Relaxed structures: Pm-3m Sr3BiN(110) on P-3m1 BaMg2P2(0001)

4 cells of Sr3BiN(110) on 10 of BaMg2P2(0001), with [1-10] along [1-100]; the film is strained by +4.4% and +2.3% in the plane and −1.3% along its normal. The learned potential PET-MAD placed the film on the substrate, for up to three pairs of terminations. DFT then relaxed up to 6 Å on each side of the interface, with the rest of the substrate held and the rest of the film rigid, and the same atoms of each slab alone.

The interface (30 Ba, 24 Bi, 60 Mg, 24 N, 60 P and 72 Sr atoms), relaxed in r2SCAN+rVV10:
270
Lattice="0 7.5345 0 -21.7501 0 0 0 0 56" pbc="T T F"
Mg -19.581 1.257 6.525
Mg -15.231 1.257 6.525
Mg -10.881 1.257 6.525
Mg -6.531 1.257 6.525
Mg -2.181 1.257 6.525
Mg -17.406 5.025 6.525
Mg -13.056 5.025 6.525
Mg -8.706 5.025 6.525
Mg -4.356 5.025 6.525
Mg -0.006 5.025 6.525
P -17.404 2.511 7.077
P -13.054 2.511 7.077
P -8.704 2.511 7.077
P -4.354 2.511 7.077
P -0.004 2.511 7.077
P -19.579 6.279 7.077
P -15.229 6.279 7.077
P -10.879 6.279 7.077
P -6.529 6.279 7.077
P -2.179 6.279 7.077
Ba -17.399 0.003 9.258
Ba -13.049 0.003 9.258
Ba -8.699 0.003 9.258
Ba -4.349 0.003 9.258
Ba 0.001 0.003 9.258
Ba -19.574 3.77 9.258
Ba -15.224 3.77 9.258
Ba -10.874 3.77 9.258
Ba -6.524 3.77 9.258
Ba -2.174 3.77 9.258
P -19.575 1.256 11.343
P -15.225 1.256 11.343
P -10.875 1.256 11.343
P -6.525 1.256 11.343
P -2.175 1.256 11.343
P -17.4 5.023 11.343
P -13.05 5.023 11.343
P -8.7 5.023 11.343
P -4.35 5.023 11.343
P 0 5.023 11.343
Mg -17.4 2.511 12.102
Mg -13.05 2.511 12.102
Mg -8.7 2.511 12.102
Mg -4.35 2.511 12.102
Mg 0 2.511 12.102
Mg -19.575 6.279 12.102
Mg -15.225 6.279 12.102
Mg -10.875 6.279 12.102
Mg -6.525 6.279 12.102
Mg -2.175 6.279 12.102
Mg -19.575 1.256 13.96
Mg -15.225 1.256 13.96
Mg -10.875 1.256 13.96
Mg -6.525 1.256 13.96
Mg -2.175 1.256 13.96
Mg -17.4 5.023 13.96
Mg -13.05 5.023 13.96
Mg -8.7 5.023 13.96
Mg -4.35 5.023 13.96
Mg 0 5.023 13.96
P -17.4 2.511 14.718
P -13.05 2.511 14.718
P -8.7 2.511 14.718
P -4.35 2.511 14.718
P 0 2.511 14.718
P -19.575 6.279 14.718
P -15.225 6.279 14.718
P -10.875 6.279 14.718
P -6.525 6.279 14.718
P -2.175 6.279 14.718
Ba -17.4 0 16.82
Ba -13.05 0 16.82
Ba -8.7 0 16.82
Ba -4.35 0 16.82
Ba 0 0 16.82
Ba -19.575 3.767 16.82
Ba -15.225 3.767 16.82
Ba -10.875 3.767 16.82
Ba -6.525 3.767 16.82
Ba -2.175 3.767 16.82
P -19.575 1.256 18.922
P -15.225 1.256 18.922
P -10.875 1.256 18.922
P -6.525 1.256 18.922
P -2.175 1.256 18.922
P -17.4 5.023 18.922
P -13.05 5.023 18.922
P -8.7 5.023 18.922
P -4.35 5.023 18.922
P 0 5.023 18.922
Mg -17.4 2.511 19.681
Mg -13.05 2.511 19.681
Mg -8.7 2.511 19.681
Mg -4.35 2.511 19.681
Mg 0 2.511 19.681
Mg -19.575 6.279 19.681
Mg -15.225 6.279 19.681
Mg -10.875 6.279 19.681
Mg -6.525 6.279 19.681
Mg -2.175 6.279 19.681
Mg -19.575 1.256 21.538
Mg -15.225 1.256 21.538
Mg -10.875 1.256 21.538
Mg -6.525 1.256 21.538
Mg -2.175 1.256 21.538
Mg -17.4 5.023 21.538
Mg -13.05 5.023 21.538
Mg -8.7 5.023 21.538
Mg -4.35 5.023 21.538
Mg 0 5.023 21.538
P -17.4 2.511 22.297
P -13.05 2.511 22.297
P -8.7 2.511 22.297
P -4.35 2.511 22.297
P 0 2.511 22.297
P -19.575 6.279 22.297
P -15.225 6.279 22.297
P -10.875 6.279 22.297
P -6.525 6.279 22.297
P -2.175 6.279 22.297
Ba -0.112 0.002 24.245
Ba -19.573 3.761 24.163
Ba -17.275 0.003 24.25
Ba -15.228 3.786 24.413
Ba -2.164 3.802 24.422
Ba -10.89 3.823 24.51
Ba -6.517 3.826 24.51
Ba -13.123 7.449 24.503
Ba -8.711 7.479 24.487
Ba -4.291 7.455 24.498
P -19.571 1.177 25.907
P -21.589 5.058 26.445
P -17.54 5.052 26.382
P -11.004 1.322 26.53
P -6.418 1.325 26.531
Mg -19.556 6.35 26.504
P -15.633 1.429 26.633
P -1.805 1.43 26.609
P -13.146 4.968 26.717
P -4.233 4.978 26.767
P -8.698 5.035 26.911
Mg -21.192 2.486 27.166
Mg -17.967 2.528 27.161
Mg -13.335 2.222 27.307
Mg -4.097 2.23 27.304
Mg -8.718 2.238 27.358
Mg -11.159 6.669 27.792
Mg -6.308 6.663 27.786
Mg -0.85 7.035 27.95
Mg -16.667 7.049 28
Sr -1.748 4.105 28.406
Sr -15.627 4.185 28.366
Sr -11.124 3.866 28.671
Sr -6.323 3.858 28.667
Sr -20.037 5.803 29.782
N -11.264 6.094 29.841
N -6.174 6.092 29.842
N -0.899 6.131 29.805
N -16.335 6.194 29.811
Sr -3.69 6.498 29.833
Bi -19.698 2.343 29.881
Sr -13.795 6.569 29.856
Sr -8.734 6.316 29.997
Bi -13.818 2.446 30.346
Bi -8.727 2.411 30.395
Bi -3.652 2.416 30.355
Sr -16.842 0.678 31.457
Sr -0.71 0.694 31.54
Sr -11.302 0.706 31.749
Sr -6.184 0.685 31.751
Sr -16.718 4.486 31.765
Sr -0.9 4.42 31.876
Sr -11.438 4.444 31.963
Sr -6.07 4.421 31.966
Sr -19.621 2.468 33.444
Bi -19.673 6.202 33.44
N -16.901 2.48 33.502
N -0.671 2.463 33.527
Sr -14.18 2.393 33.648
Bi -14.15 6.24 33.616
Bi -3.382 6.237 33.61
Sr -3.381 2.367 33.69
N -11.417 2.459 33.667
Sr -8.763 2.466 33.746
N -6.074 2.454 33.669
Bi -8.748 6.232 33.658
Sr -16.922 0.557 35.406
Sr -11.485 0.557 35.406
Sr -6.047 0.557 35.406
Sr -0.61 0.557 35.406
Sr -16.922 4.324 35.406
Sr -11.485 4.324 35.406
Sr -6.047 4.324 35.406
Sr -0.61 4.324 35.406
Bi -19.641 2.441 37.224
Bi -14.204 2.441 37.224
Bi -8.766 2.441 37.224
Bi -3.329 2.441 37.224
Sr -19.641 6.208 37.224
N -16.922 6.208 37.224
Sr -14.204 6.208 37.224
N -11.485 6.208 37.224
Sr -8.766 6.208 37.224
N -6.047 6.208 37.224
Sr -3.329 6.208 37.224
N -0.61 6.208 37.224
Sr -16.922 0.557 39.042
Sr -11.485 0.557 39.042
Sr -6.047 0.557 39.042
Sr -0.61 0.557 39.042
Sr -16.922 4.324 39.042
Sr -11.485 4.324 39.042
Sr -6.047 4.324 39.042
Sr -0.61 4.324 39.042
Sr -19.641 2.441 40.859
N -16.922 2.441 40.859
Sr -14.204 2.441 40.859
N -11.485 2.441 40.859
Sr -8.766 2.441 40.859
N -6.047 2.441 40.859
Sr -3.329 2.441 40.859
N -0.61 2.441 40.859
Bi -19.641 6.208 40.859
Bi -14.204 6.208 40.859
Bi -8.766 6.208 40.859
Bi -3.329 6.208 40.859
Sr -16.922 0.557 42.677
Sr -11.485 0.557 42.677
Sr -6.047 0.557 42.677
Sr -0.61 0.557 42.677
Sr -16.922 4.324 42.677
Sr -11.485 4.324 42.677
Sr -6.047 4.324 42.677
Sr -0.61 4.324 42.677
Bi -19.641 2.441 44.495
Bi -14.204 2.441 44.495
Bi -8.766 2.441 44.495
Bi -3.329 2.441 44.495
Sr -19.641 6.208 44.495
N -16.922 6.208 44.495
Sr -14.204 6.208 44.495
N -11.485 6.208 44.495
Sr -8.766 6.208 44.495
N -6.047 6.208 44.495
Sr -3.329 6.208 44.495
N -0.61 6.208 44.495
Sr -16.92 0.711 46.1
Sr -11.482 0.711 46.1
Sr -6.045 0.711 46.1
Sr -0.607 0.711 46.1
Sr -16.917 4.524 46.588
Sr -11.48 4.524 46.588
Sr -6.042 4.524 46.588
Sr -0.605 4.524 46.588
Bi -19.642 6.394 48.045
Bi -14.204 6.394 48.045
Bi -8.767 6.394 48.045
Bi -3.329 6.394 48.045
N -16.934 2.261 48.068
N -11.496 2.261 48.068
N -6.059 2.261 48.068
N -0.621 2.261 48.068
Sr -19.633 2.601 48.064
Sr -14.195 2.601 48.064
Sr -8.758 2.601 48.064
Sr -3.32 2.601 48.064
Sr -16.925 0.434 49.514
Sr -11.488 0.434 49.514
Sr -6.05 0.434 49.514
Sr -0.613 0.434 49.514

The strained slab of Pm-3m Sr3BiN(110) alone (24 Bi, 24 N and 72 Sr atoms), relaxed in r2SCAN+rVV10:
120
Lattice="0 7.5345 0 -21.7501 0 0 0 0 34.56" pbc="T T F"
Sr -16.923 4.179 6.82
Sr -11.484 4.177 6.82
Sr -6.047 4.173 6.82
Sr -0.61 4.178 6.82
Bi -19.641 2.679 8.268
Bi -14.203 2.679 8.267
Bi -8.765 2.677 8.268
Bi -3.328 2.678 8.268
N -16.927 6.032 8.273
N -11.49 6.031 8.273
N -6.051 6.029 8.271
N -0.613 6.031 8.273
Sr -19.638 6.359 8.301
Sr -14.198 6.356 8.302
Sr -8.759 6.359 8.299
Sr -3.328 6.357 8.3
Sr -16.919 0.79 9.727
Sr -11.482 0.79 9.727
Sr -6.044 0.791 9.733
Sr -0.61 0.79 9.727
Sr -16.922 4.51 10.236
Sr -11.481 4.51 10.236
Sr -6.047 4.509 10.236
Sr -0.607 4.509 10.235
Sr -19.636 2.4 11.83
N -16.926 2.433 11.809
Sr -14.199 2.402 11.83
N -11.487 2.433 11.809
Sr -8.762 2.401 11.831
N -6.051 2.432 11.809
Sr -3.322 2.402 11.831
N -0.615 2.433 11.809
Bi -19.641 6.281 11.847
Bi -14.203 6.281 11.846
Bi -8.765 6.282 11.846
Bi -3.329 6.282 11.846
Sr -16.921 0.54 13.631
Sr -11.483 0.54 13.631
Sr -6.046 0.54 13.631
Sr -0.608 0.54 13.631
Sr -16.921 4.307 13.631
Sr -11.483 4.307 13.631
Sr -6.046 4.307 13.631
Sr -0.608 4.307 13.631
Bi -19.64 2.424 15.449
Bi -14.202 2.424 15.449
Bi -8.765 2.424 15.449
Bi -3.327 2.424 15.449
Sr -19.64 6.191 15.449
N -16.921 6.191 15.449
Sr -14.202 6.191 15.449
N -11.483 6.191 15.449
Sr -8.765 6.191 15.449
N -6.046 6.191 15.449
Sr -3.327 6.191 15.449
N -0.608 6.191 15.449
Sr -16.921 0.54 17.267
Sr -11.483 0.54 17.267
Sr -6.046 0.54 17.267
Sr -0.608 0.54 17.267
Sr -16.921 4.307 17.267
Sr -11.483 4.307 17.267
Sr -6.046 4.307 17.267
Sr -0.608 4.307 17.267
Sr -19.64 2.424 19.085
N -16.921 2.424 19.085
Sr -14.202 2.424 19.085
N -11.483 2.424 19.085
Sr -8.765 2.424 19.085
N -6.046 2.424 19.085
Sr -3.327 2.424 19.085
N -0.608 2.424 19.085
Bi -19.64 6.191 19.085
Bi -14.202 6.191 19.085
Bi -8.765 6.191 19.085
Bi -3.327 6.191 19.085
Sr -16.921 0.54 20.902
Sr -11.483 0.54 20.902
Sr -6.046 0.54 20.902
Sr -0.608 0.54 20.902
Sr -16.921 4.307 20.902
Sr -11.483 4.307 20.902
Sr -6.046 4.307 20.902
Sr -0.608 4.307 20.902
Bi -19.64 2.424 22.72
Bi -14.202 2.424 22.72
Bi -8.765 2.424 22.72
Bi -3.327 2.424 22.72
Sr -19.64 6.191 22.72
N -16.921 6.191 22.72
Sr -14.202 6.191 22.72
N -11.483 6.191 22.72
Sr -8.765 6.191 22.72
N -6.046 6.191 22.72
Sr -3.327 6.191 22.72
N -0.608 6.191 22.72
Sr -16.919 0.694 24.325
Sr -11.481 0.694 24.325
Sr -6.043 0.694 24.325
Sr -0.606 0.694 24.325
Sr -16.916 4.507 24.813
Sr -11.478 4.507 24.813
Sr -6.041 4.507 24.813
Sr -0.603 4.507 24.813
N -16.932 2.244 26.294
N -11.495 2.244 26.294
N -6.057 2.244 26.294
N -0.62 2.244 26.294
Sr -19.631 2.584 26.289
Sr -14.194 2.584 26.289
Sr -8.756 2.584 26.289
Sr -3.319 2.584 26.289
Bi -19.64 6.377 26.27
Bi -14.203 6.377 26.27
Bi -8.765 6.377 26.27
Bi -3.328 6.377 26.27
Sr -16.924 0.417 27.739
Sr -11.486 0.417 27.739
Sr -6.049 0.417 27.739
Sr -0.611 0.417 27.739
